Relaxed surfaces of NaAsIr5Zn2Al2 (P4/nmm)

Miller indices refer to the conventional cell with roughly a = 4.2 Å, c = 19.3 Å. A slab's termination, or an adsorbate's site, needn't be the most stable one. Unless it was free, the lattice is the bulk crystal's, which may come from another functional.

A (001) slab (4 Al, 2 As, 10 Ir, 2 Na and 4 Zn atoms), relaxed in r2SCAN:
22
Lattice="4.1738 0 0 0 4.1738 0 0 0 31.5998" pbc="T T F"
Na 2.087 0 7.454
As 0 2.087 8.252
Ir 0 0 9.636
Ir 2.087 2.087 9.636
Zn 2.087 0 11.146
Zn 0 2.087 11.261
Ir 0 0 12.82
Ir 2.087 2.087 12.82
Al 2.087 0 14.244
Al 0 2.087 14.263
Ir 0 0 15.8
Ir 2.087 2.087 15.8
Al 2.087 0 17.337
Al 0 2.087 17.355
Ir 0 0 18.78
Ir 2.087 2.087 18.78
Zn 2.087 0 20.339
Zn 0 2.087 20.453
Ir 0 0 21.964
Ir 2.087 2.087 21.964
As 2.087 0 23.348
Na 0 2.087 24.146

A (113) slab (16 Al, 8 As, 40 Ir, 8 Na and 16 Zn atoms), relaxed in r2SCAN:
88
Lattice="5.9026 0 0 2.9513 20.9881 0 0 0 25.3615" pbc="T T F"
Na 7.378 16.551 6.674
Ir 3.044 6.054 7.544
Ir 5.81 6.054 7.544
Zn 1.476 4.068 7.78
Zn 4.427 3.872 7.874
As 4.427 17.013 7.907
Al 7.378 10.544 8.061
Al 4.427 10.555 8.079
Ir 2.95 8.644 8.598
Ir 5.904 8.644 8.598
Ir 2.821 2.143 8.885
Ir 6.033 2.143 8.885
Na 4.427 20.188 8.865
Ir 2.932 15.531 8.952
Ir 5.922 15.531 8.952
Zn 7.378 13.398 9.089
As 4.427 0.327 9.29
Al 1.476 6.665 9.333
Zn 4.427 13.508 9.281
Al 4.427 6.674 9.426
Ir 2.946 11.417 9.867
Ir 5.908 11.417 9.867
Ir 2.941 4.709 10.067
Ir 5.913 4.709 10.067
Al 1.476 9.386 10.536
Al 4.427 9.377 10.547
Zn 4.427 2.72 10.846
As 7.378 16.057 10.796
Zn 1.476 2.64 10.928
Na 4.427 16.891 11.043
Ir 2.95 0.565 11.318
Ir 5.904 0.565 11.318
Ir 2.94 7.375 11.349
Ir 5.914 7.375 11.349
Ir 2.958 14.135 11.399
Ir 5.896 14.135 11.399
Na 7.378 18.967 11.538
Al 1.476 5.368 12.016
Al 4.427 5.384 11.997
Zn 4.427 12.064 11.954
Zn 7.378 12.177 12.033
As 4.427 19.717 12.078
Ir 2.937 10.018 12.512
Ir 5.917 10.018 12.512
Ir 2.966 3.5 12.849
Ir 5.888 3.5 12.849
Zn 4.427 1.341 13.328
Al 4.427 8.15 13.345
As 4.427 14.789 13.283
Zn 1.476 1.454 13.408
Al 1.476 8.134 13.364
Na 7.378 15.539 13.823
Ir 2.963 6.143 14.013
Ir 5.891 6.143 14.013
Ir 2.953 12.953 14.044
Ir 5.901 12.953 14.044
Ir 2.958 20.371 13.963
Ir 5.896 20.371 13.963
Na 4.427 17.615 14.318
Zn 4.427 10.878 14.433
Zn 7.378 10.798 14.516
As 7.378 18.449 14.565
Al 1.476 4.141 14.815
Al 4.427 4.132 14.825
Ir 2.962 8.809 15.294
Ir 5.892 8.809 15.294
Ir 2.956 2.101 15.495
Ir 5.897 2.101 15.495
Al 1.476 6.844 15.936
Al 4.427 6.853 16.028
Zn 1.476 0.01 16.08
As 7.378 13.191 16.071
Zn 4.427 0.12 16.272
Ir 2.932 18.975 16.409
Ir 5.922 18.975 16.409
Ir 3.081 11.375 16.476
Ir 5.772 11.375 16.476
Na 4.427 14.318 16.497
Ir 2.953 4.873 16.764
Ir 5.901 4.873 16.764
Al 1.476 2.963 17.282
Al 4.427 2.974 17.3
Zn 1.476 9.646 17.487
As 4.427 17.493 17.454
Zn 4.427 9.45 17.581
Ir 2.858 7.464 17.818
Ir 5.996 7.464 17.818
Na 7.378 17.955 18.687

A (100) slab (12 Al, 6 As, 30 Ir, 6 Na and 12 Zn atoms), relaxed in r2SCAN:
66
Lattice="4.1738 0 0 0 19.0291 0 0 0 25.2545" pbc="T T F"
Na 0 1.908 6.664
Zn 0 13.71 6.797
Zn 0 5.088 7.148
Al 0 11.067 7.246
As 0 16.267 7.171
Al 0 8.068 7.263
Ir 2.087 6.602 7.419
Ir 2.087 9.584 7.456
Ir 2.087 12.469 7.477
Ir 2.087 15.2 7.542
Ir 2.087 3.748 7.571
Na 2.087 17.828 9.339
As 2.087 2.039 9.369
Ir 0 3.433 9.383
Al 2.087 8.057 9.436
Ir 0 6.655 9.466
Ir 0 9.571 9.501
Al 2.087 11.081 9.506
Ir 0 12.5 9.506
Ir 0 15.595 9.543
Zn 2.087 5.108 9.597
Zn 2.087 14.077 9.701
Na 0 1.131 11.429
Ir 2.087 3.321 11.527
Zn 0 4.876 11.507
Al 0 8.026 11.539
Ir 2.087 6.636 11.565
Ir 2.087 9.539 11.587
Al 0 11.053 11.56
As 0 17.025 11.591
Ir 2.087 12.46 11.66
Zn 0 14.029 11.671
Ir 2.087 15.7 11.665
Ir 0 3.329 13.589
Zn 2.087 5 13.583
Ir 0 6.569 13.595
As 2.087 2.004 13.664
Al 2.087 7.976 13.695
Ir 0 9.49 13.667
Al 2.087 11.003 13.715
Ir 0 12.393 13.689
Zn 2.087 14.153 13.748
Ir 0 15.708 13.728
Na 2.087 17.898 13.826
Zn 0 4.952 15.553
Ir 2.087 3.434 15.711
Ir 2.087 6.529 15.749
Al 0 7.948 15.749
Zn 0 13.921 15.658
Ir 2.087 9.458 15.753
Al 0 10.972 15.818
Ir 2.087 12.374 15.788
Na 0 1.201 15.916
Ir 2.087 15.596 15.871
As 0 16.99 15.885
Ir 0 3.829 17.713
Ir 0 15.281 17.684
Ir 0 6.56 17.777
Ir 0 9.445 17.799
Ir 0 12.427 17.835
Al 2.087 7.962 18.009
Al 2.087 10.961 17.992
As 2.087 2.762 18.084
Zn 2.087 13.941 18.107
Zn 2.087 5.32 18.457
Na 2.087 17.121 18.59

A (101) slab (12 Al, 6 As, 30 Ir, 6 Na and 12 Zn atoms), relaxed in r2SCAN with the first 28 atoms held:
66
Lattice="4.1738 0 0 0 19.4814 0 0 0 28.2436" pbc="T T F"
Ir 2.087 11.757 11.703
Ir 0 2.374 11.781
Zn 0 13.282 12.037
Zn 2.087 3.964 12.13
Ir 2.087 14.871 12.386
Ir 0 5.489 12.464
As 0 16.213 12.68
Al 2.087 6.898 12.773
Ir 0 8.399 13.103
Na 0 19.239 13.344
Al 2.087 9.92 13.436
Ir 0 11.31 13.741
Ir 2.087 1.927 13.82
Zn 0 3.402 14.143
Zn 2.087 12.95 14.101
Ir 0 14.424 14.424
Ir 2.087 5.042 14.503
Al 0 6.432 14.808
Na 2.087 16.595 14.9
Ir 2.087 7.952 15.141
Al 0 9.454 15.47
As 2.087 0.139 15.564
Ir 2.087 10.863 15.779
Ir 0 1.48 15.858
Zn 0 12.387 16.114
Zn 2.087 3.07 16.207
Ir 0 4.595 16.541
Ir 2.087 13.977 16.463
As 2.087 2.94 7.228
Zn 2.087 5.501 7.471
Ir 0 3.876 7.843
Ir 0 6.53 8.443
Al 2.087 7.94 8.564
Na 0 1.023 9.015
Ir 0 9.338 9.097
Al 2.087 10.853 9.256
Ir 2.087 2.982 9.706
Ir 0 12.249 9.69
Zn 2.087 13.842 9.83
Zn 0 4.411 10.205
Ir 2.087 6.007 10.409
Ir 0 15.123 10.475
Na 2.087 17.296 10.55
Al 0 7.392 10.74
Ir 2.087 8.868 11.099
As 2.087 1.104 11.391
Al 0 10.381 11.364
Al 2.087 5.971 16.88
As 0 15.247 16.853
Ir 0 7.484 17.144
Al 2.087 8.96 17.503
Na 0 18.537 17.693
Ir 2.087 1.229 17.769
Ir 0 10.345 17.835
Zn 2.087 11.941 18.039
Zn 0 2.51 18.414
Ir 0 13.369 18.537
Ir 2.087 4.102 18.554
Al 0 5.498 18.988
Ir 2.087 7.014 19.146
Na 2.087 15.329 19.228
Al 0 8.411 19.679
Ir 2.087 9.822 19.801
Ir 2.087 12.476 20.401
Zn 0 10.851 20.772
As 0 13.412 21.016

A (102) slab (12 Al, 6 As, 30 Ir, 6 Na and 12 Zn atoms), relaxed in r2SCAN with the first 42 atoms held:
66
Lattice="4.1738 0 0 0 20.7795 0 0 0 30.4347" pbc="T T F"
Ir 0 11.442 11.637
Al 0 6.449 11.725
Ir 0 1.388 11.784
Zn 2.087 12.979 12.311
Zn 2.087 2.878 12.438
Ir 2.087 7.875 12.351
Na 0 19.294 12.802
Ir 0 14.362 12.917
Al 0 9.283 12.968
Ir 0 4.308 13.065
Ir 2.087 10.603 13.548
Al 2.087 5.628 13.644
Ir 2.087 0.549 13.695
Na 2.087 16.396 13.81
Zn 0 12.033 14.175
Zn 0 1.932 14.301
Ir 0 7.036 14.262
Ir 2.087 13.523 14.829
Al 2.087 8.462 14.887
Ir 2.087 3.469 14.976
As 2.087 19.233 15.054
As 0 14.781 15.38
Al 0 4.773 15.548
Ir 0 9.765 15.459
Ir 0 20.491 15.606
Zn 2.087 11.303 16.133
Ir 2.087 6.198 16.173
Zn 2.087 1.202 16.26
Na 0 17.618 16.625
Ir 0 12.685 16.74
Al 0 7.606 16.791
Ir 0 2.631 16.887
Ir 2.087 8.927 17.37
Al 2.087 3.952 17.466
Ir 2.087 19.652 17.517
Na 2.087 14.72 17.632
Zn 0 10.356 17.997
Zn 0 0.255 18.124
Ir 0 5.36 18.084
Al 2.087 6.785 18.709
Ir 2.087 11.847 18.651
Ir 2.087 1.793 18.798
As 2.087 2.793 7.42
Ir 0 3.593 8.202
Zn 2.087 5.258 8.157
Na 0 0.551 8.849
Ir 0 6.085 9.304
Al 2.087 7.445 9.704
Ir 2.087 2.381 9.867
Ir 0 8.714 10.512
Zn 0 3.68 10.627
Al 2.087 10.172 10.965
Ir 2.087 5.191 11.141
As 2.087 0.232 11.165
Ir 0 8.044 19.294
As 0 13.003 19.27
Al 0 3.063 19.47
Zn 2.087 9.554 19.807
Ir 2.087 4.521 19.923
Ir 0 10.854 20.567
Al 0 5.789 20.731
Ir 2.087 7.149 21.131
Na 2.087 12.684 21.585
Ir 2.087 9.641 22.233
Zn 0 7.976 22.278
As 0 10.441 23.015
